Relaxed structures from a DFT study of the gas-phase ligand exchange SiH2Cl2 + AlI3 → SiH2ClI + AlClI2

They can include metastable forms and fragments. Learned potentials proposed many of the starting structures.

The products' complex (1 Al, 2 Cl, 2 H, 3 I and 1 Si atoms, singlet), relaxed in ωB97X-D3(BJ):
9
pbc="F F F"
Cl -0.597 0.068 3.566
Si 0.097 0.458 1.693
H 1.143 -0.504 1.327
H 0.439 1.882 1.584
Cl 1.332 1.166 -1.326
Al -0.003 -0.389 -1.849
I 0.81 -2.65 -1.349
I -1.426 -0.069 -3.814
I -1.795 0.038 0.168

The reactants' complex (1 Al, 2 Cl, 2 H, 3 I and 1 Si atoms, singlet), relaxed in ωB97X-D3(BJ):
9
pbc="F F F"
Cl -1.413 0.259 -0.081
Si 0.17 1.427 -0.857
H 1.236 0.495 -1.232
H 0.477 2.441 0.157
Cl -0.611 2.317 -2.504
Al -0.146 -1.53 0.995
I -1.891 -2.45 2.437
I 1.6 -0.135 2.043
I 0.577 -2.824 -0.959
